Relaxed crystal structures

Ba2TbInSe5 (Cmc21), relaxed in r2SCAN+rVV10:
{"group": "Cmc2_1", "cell": {"a": 4.273, "b": 18.827, "c": 13.315}, "sites": [["Ba", "4a", 0, 0.1171, 0], ["Ba", "4a", 0, 0.1322, 0.368], ["Tb", "4a", 0, 0.2109, 0.6642], ["In", "4a", 0, 0.4481, 0.2448], ["Se", "4a", 0, 0.0495, 0.6315], ["Se", "4a", 0, 0.2911, 0.0238], ["Se", "4a", 0, 0.313, 0.3134], ["Se", "4a", 0, 0.3569, 0.6814], ["Se", "4a", 0, 0.4949, 0.9164]]}

LiInSe2 (I41/amd), relaxed in r2SCAN+rVV10:
{"group": "I4_1/amd", "origin": 2, "cell": {"a": 5.587, "c": 11.08}, "sites": [["Li", "4a", 0, 0.75, 0.125], ["In", "4b", 0, 0.25, 0.375], ["Se", "8e", 0, 0.25, 0.1354]]}

InSbSi2Se6 (P-31c), relaxed in r2SCAN+rVV10:
{"group": "P-31c", "cell": {"a": 6.602, "c": 13.614}, "sites": [["In", "2a", 0, 0, 0.25], ["Sb", "2c", "1/3", "2/3", 0.25], ["Si", "4f", "1/3", "2/3", 0.6661], ["Se", "12i", 0.0087, 0.3297, 0.6171]]}

InSi2AsSe6 (P-31c), relaxed in r2SCAN+rVV10:
{"group": "P-31c", "cell": {"a": 6.468, "c": 13.492}, "sites": [["In", "2a", 0, 0, 0.25], ["Si", "4f", "1/3", "2/3", 0.6659], ["As", "2c", "1/3", "2/3", 0.25], ["Se", "12i", 0.0089, 0.3388, 0.1192]]}

BaLaInSe4 (P21), relaxed in r2SCAN+rVV10:
{"group": "P2_1", "cell": {"a": 7.149, "b": 7.237, "c": 8.74, "beta": 107.62}, "sites": [["Ba", "2a", 0.2433, 0.255, 0.0588], ["La", "2a", 0.2242, 0.2632, 0.5563], ["In", "2a", 0.2392, 0.7774, 0.3239], ["Se", "2a", 0.9697, 0.0348, 0.2626], ["Se", "2a", 0.9954, 0.5077, 0.271], ["Se", "2a", 0.4619, 0.8813, 0.5988], ["Se", "2a", 0.4385, 0.8203, 0.1291]]}

CuInAs2Se6 (P31c), relaxed in r2SCAN:
{"group": "P31c", "cell": {"a": 6.574, "c": 14.193}, "sites": [["In", "2a", 0, 0, 0.237], ["Cu", "2b", "1/3", "2/3", 0.8602], ["As", "2b", "1/3", "2/3", 0.3395], ["As", "2b", "1/3", "2/3", 0.1652], ["Se", "6c", 0.3028, 0.9955, 0.3833], ["Se", "6c", 0.3435, 0.3324, 0.126]]}

Tl2In4GeSe8 (P4), relaxed in r2SCAN+rVV10:
{"group": "P4", "cell": {"a": 7.758, "c": 6.851}, "sites": [["Ge", "1a", 0, 0, 0.16], ["Tl", "1b", 0.5, 0.5, 0.2664], ["Tl", "1b", 0.5, 0.5, 0.7673], ["In", "2c", 0, 0.5, 0.279], ["In", "2c", 0, 0.5, 0.7679], ["Se", "4d", 0.1595, 0.6998, 0.0252], ["Se", "4d", 0.1799, 0.3183, 0.523]]}

Tl2In4GeSe8 (P21), relaxed in r2SCAN:
{"group": "P2_1", "cell": {"a": 8.079, "b": 13.62, "c": 8.169, "beta": 92.35}, "sites": [["Tl", "2a", 0.0292, 0, 0.4909], ["Tl", "2a", 0.0449, 0.7486, 0.4745], ["In", "2a", 0.0267, 0.0091, 0.9658], ["In", "2a", 0.0758, 0.7548, 0.9861], ["In", "2a", 0.4864, 0.2514, 0.5169], ["In", "2a", 0.5005, 0.0057, 0.5213], ["Ge", "2a", 0.3605, 0.2792, 0.0617], ["Se", "2a", 0.1435, 0.3724, 0.8712], ["Se", "2a", 0.1534, 0.1447, 0.173], ["Se", "2a", 0.1932, 0.6213, 0.1784], ["Se", "2a", 0.2189, 0.8877, 0.821], ["Se", "2a", 0.2991, 0.3716, 0.3321], ["Se", "2a", 0.3206, 0.1266, 0.6852], ["Se", "2a", 0.3447, 0.884, 0.3216], ["Se", "2a", 0.345, 0.6314, 0.6607]]}

Na6CuIn7Se14 (R3), relaxed in r2SCAN:
{"group": "R3", "cell": {"a": 10.553, "c": 20.816}, "sites": [["Cu", "3a", 0, 0, 0.0397], ["Na", "9b", 0.284, 0.8582, 0.0004], ["Na", "9b", 0.7178, 0.1415, 1], ["In", "3a", 0, 0, 0.4994], ["In", "9b", 0.2828, 0.8533, 0.5012], ["In", "9b", 0.7115, 0.1401, 0.5018], ["Se", "3a", 0, 0, 0.2422], ["Se", "9b", 0.2866, 0.8576, 0.2404], ["Se", "9b", 0.7171, 0.1463, 0.2409], ["Se", "3a", 0, 0, 0.7585], ["Se", "9b", 0.2898, 0.8511, 0.7569], ["Se", "9b", 0.7165, 0.1436, 0.7591]]}

Tl12CuIn13Se26 (R3), relaxed in r2SCAN:
{"group": "R3", "cell": {"a": 14.563, "c": 23.234}, "sites": [["Cu", "3a", 0, 0, 0.1254], ["Tl", "9b", 0.0739, 0.774, 0.001], ["Tl", "9b", 0.9211, 0.2221, 0.0012], ["Tl", "9b", 0.3846, 0.8465, 0.0017], ["Tl", "9b", 0.6133, 0.1537, 0], ["In", "3a", 0, 0, 0.4995], ["In", "9b", 0.081, 0.7718, 0.5005], ["In", "9b", 0.922, 0.2297, 0.5002], ["In", "9b", 0.3831, 0.844, 0.4999], ["In", "9b", 0.6112, 0.1407, 0.5039], ["Se", "3a", 0, 0, 0.2343], ["Se", "9b", 0.0781, 0.7688, 0.2329], ["Se", "9b", 0.9243, 0.2332, 0.233], ["Se", "9b", 0.3834, 0.845, 0.2324], ["Se", "9b", 0.6159, 0.1546, 0.231], ["Se", "3a", 0, 0, 0.7652], ["Se", "9b", 0.0757, 0.7694, 0.7674], ["Se", "9b", 0.9256, 0.2339, 0.7667], ["Se", "9b", 0.3849, 0.8477, 0.7637], ["Se", "9b", 0.6161, 0.1525, 0.7675]]}

K3CuIn4Se8 (P21), relaxed in r2SCAN+rVV10:
{"group": "P2_1", "cell": {"a": 8.088, "b": 13.68, "c": 8.069, "beta": 90.43}, "sites": [["K", "2a", 0.9991, 0, 0.4903], ["K", "2a", 0.0078, 0.7497, 0.4938], ["K", "2a", 0.5011, 0.0096, 0.0085], ["In", "2a", 0.0112, 0.0021, 0.9829], ["In", "2a", 0.0581, 0.7495, 0.997], ["In", "2a", 0.5004, 0.2477, 0.5163], ["In", "2a", 0.4876, 0.0019, 0.5051], ["Cu", "2a", 0.2526, 0.2911, 0.0905], ["Se", "2a", 0.1595, 0.3718, 0.8458], ["Se", "2a", 0.1597, 0.1314, 0.177], ["Se", "2a", 0.183, 0.6186, 0.1842], ["Se", "2a", 0.1955, 0.8809, 0.8174], ["Se", "2a", 0.3186, 0.3709, 0.3432], ["Se", "2a", 0.3191, 0.1246, 0.6809], ["Se", "2a", 0.3264, 0.8772, 0.3225], ["Se", "2a", 0.3312, 0.6247, 0.6626]]}

K4CuIn5Se10 (C2), relaxed in r2SCAN+rVV10:
{"group": "C2", "cell": {"a": 41.238, "b": 6.855, "c": 8.045, "beta": 101.13}, "sites": [["K", "2a", 0, 0, 0], ["K", "2a", 0, 0.5028, 0], ["K", "4c", 0.4034, 0.5189, 0.4042], ["K", "4c", 0.3013, -0.0084, 0.8053], ["K", "4c", 0.3025, 0.4951, 0.8008], ["Cu", "4c", 0.3553, 0.0823, 0.4445], ["In", "2b", 0, 0.0011, 0.5], ["In", "2b", 0, 0.5028, 0.5], ["In", "4c", 0.4012, 0.9887, 0.9188], ["In", "4c", 0.4034, 0.4986, 0.906], ["In", "4c", 0.294, -0.0073, 0.2953], ["In", "4c", 0.3015, 0.4978, 0.3], ["Se", "4c", 0.3358, 0.2324, 0.1742], ["Se", "4c", 0.2638, 0.2581, 0.4375], ["Se", "4c", 0.3343, 0.7559, 0.5093], ["Se", "4c", 0.2639, 0.7365, 0.0874], ["Se", "4c", 0.3645, 0.2376, 0.7082], ["Se", "4c", 0.4341, 0.2463, 0.1158], ["Se", "4c", 0.3643, 0.7331, 0.0373], ["Se", "4c", 0.4343, 0.7537, 0.7618], ["Se", "4c", 0.4655, 0.2523, 0.6404], ["Se", "4c", 0.4663, 0.7518, 0.2894]]}

Tl3CuIn4Se8 (P21), relaxed in r2SCAN+rVV10:
{"group": "P2_1", "cell": {"a": 8.078, "b": 13.624, "c": 8.067, "beta": 90.18}, "sites": [["Tl", "2a", 1.0026, 0, 0.4912], ["Tl", "2a", 0.015, 0.7495, 0.496], ["Tl", "2a", 0.5023, 0.0059, 0.0082], ["In", "2a", 0.0132, -0.0016, 0.9825], ["In", "2a", 0.0548, 0.746, 0.9983], ["In", "2a", 0.4977, 0.2439, 0.5162], ["In", "2a", 0.4872, -0.0024, 0.5054], ["Cu", "2a", 0.26, 0.291, 0.0868], ["Se", "2a", 0.1589, 0.3688, 0.8436], ["Se", "2a", 0.1649, 0.1291, 0.1729], ["Se", "2a", 0.1835, 0.6147, 0.184], ["Se", "2a", 0.1978, 0.8758, 0.8176], ["Se", "2a", 0.3192, 0.3676, 0.3422], ["Se", "2a", 0.3185, 0.1202, 0.6836], ["Se", "2a", 0.3293, 0.8724, 0.3193], ["Se", "2a", 0.3325, 0.6212, 0.665]]}

K4CuIn5Se10 (Cc), relaxed in r2SCAN:
{"group": "Cc", "cell": {"a": 22.139, "b": 8.29, "c": 17.813, "beta": 134.13}, "sites": [["Cu", "4a", 0.9882, 0.7425, 0.0428], ["K", "4a", 0.817, 0.0013, 0.9064], ["K", "4a", 0.169, -0.0077, 0.0827], ["K", "4a", 0.6044, 0.0076, 0.8022], ["K", "4a", 0.3932, -0.0001, 0.1971], ["In", "4a", 0.0016, 0.4461, 0.0012], ["In", "4a", 0.803, 0.4948, 0.9068], ["In", "4a", 0.1967, 0.4951, 0.0925], ["In", "4a", 0.603, 0.4958, 0.8008], ["In", "4a", 0.3983, 0.5046, 0.2], ["Se", "4a", 0.8766, 0.6635, 0.8633], ["Se", "4a", 0.9328, 0.3164, 0.0569], ["Se", "4a", 0.1321, 0.651, 0.1539], ["Se", "4a", 0.0658, 0.3237, 0.9391], ["Se", "4a", 0.7346, 0.6683, 0.9532], ["Se", "4a", 0.6714, 0.3276, 0.7528], ["Se", "4a", 0.2651, 0.6728, 0.0474], ["Se", "4a", 0.3293, 0.3268, 0.244], ["Se", "4a", 0.4724, 0.6775, 0.6563], ["Se", "4a", 0.5315, 0.3268, 0.845]]}

K4CuIn5Se10 (Cc), relaxed in r2SCAN+rVV10:
{"group": "Cc", "cell": {"a": 22.029, "b": 8.134, "c": 17.561, "beta": 134.39}, "sites": [["Cu", "4a", 0.9891, 0.748, 0.0395], ["K", "4a", 0.8141, -0.0009, 0.9058], ["K", "4a", 0.1771, 0.9925, 0.0883], ["K", "4a", 0.6039, 0.0051, 0.8015], ["K", "4a", 0.3954, 1.0007, 0.1979], ["In", "4a", 0.0014, 0.4435, 0.0002], ["In", "4a", 0.8028, 0.4945, 0.9057], ["In", "4a", 0.197, 0.4955, 0.0925], ["In", "4a", 0.6028, 0.494, 0.8009], ["In", "4a", 0.3995, 0.5053, 0.2023], ["Se", "4a", 0.8746, 0.6648, 0.8582], ["Se", "4a", 0.9338, 0.3135, 0.0588], ["Se", "4a", 0.1333, 0.6559, 0.1551], ["Se", "4a", 0.0658, 0.3183, 0.9377], ["Se", "4a", 0.7357, 0.6714, 0.9546], ["Se", "4a", 0.6697, 0.324, 0.7497], ["Se", "4a", 0.2651, 0.6758, 0.0461], ["Se", "4a", 0.3309, 0.3248, 0.2477], ["Se", "4a", 0.471, 0.6784, 0.6539], ["Se", "4a", 0.5337, 0.3228, 0.8496]]}

K4CuIn5Se10 (I-4), relaxed in r2SCAN+rVV10:
{"group": "I-4", "cell": {"a": 9.019, "c": 14.33}, "sites": [["K", "8g", 0.3835, 0.1959, 0.0029], ["In", "2c", 0, 0.5, 0.25], ["In", "8g", 0.3969, 0.6848, 0.2539], ["Cu", "2d", 0, 0.5, 0.75], ["Se", "4e", 0, 0, 0.3676], ["Se", "8g", 0.3965, 0.1954, 0.359], ["Se", "8g", 0.4075, 0.1982, 0.6323]]}

K4CuIn5Se10 (P-1), relaxed in r2SCAN+rVV10:
{"group": "P-1", "cell": {"a": 11.748, "b": 8.127, "c": 15.872, "alpha": 90.13, "beta": 125.19, "gamma": 69.8}, "sites": [["K", "2i", 0.1829, 0.1561, 0.1541], ["K", "2i", 0.8231, 0.332, 0.3383], ["K", "2i", 0.3922, 0.0527, 0.0476], ["K", "2i", 0.6019, 0.4556, 0.444], ["Cu", "2i", 0.1009, 0.9477, 0.29], ["In", "2i", 0.0016, 0.691, 0.2515], ["In", "2i", 0.2076, 0.1465, 0.6586], ["In", "2i", 0.7926, 0.3622, 0.8454], ["In", "2i", 0.399, 0.0479, 0.5551], ["In", "2i", 0.6074, 0.4502, 0.9561], ["Se", "2i", 0.0293, 0.0721, 0.8905], ["Se", "2i", 0.9526, 0.1175, 0.5929], ["Se", "2i", 0.167, 0.3393, 0.5043], ["Se", "2i", 0.8406, 0.5076, 0.0026], ["Se", "2i", 0.2521, 0.306, 0.8109], ["Se", "2i", 0.7459, 0.5639, 0.69], ["Se", "2i", 0.3665, 0.8891, 0.4045], ["Se", "2i", 0.6314, 0.2561, 0.1002], ["Se", "2i", 0.4412, 0.8542, 0.7087], ["Se", "2i", 0.5653, 0.2947, 0.7998]]}
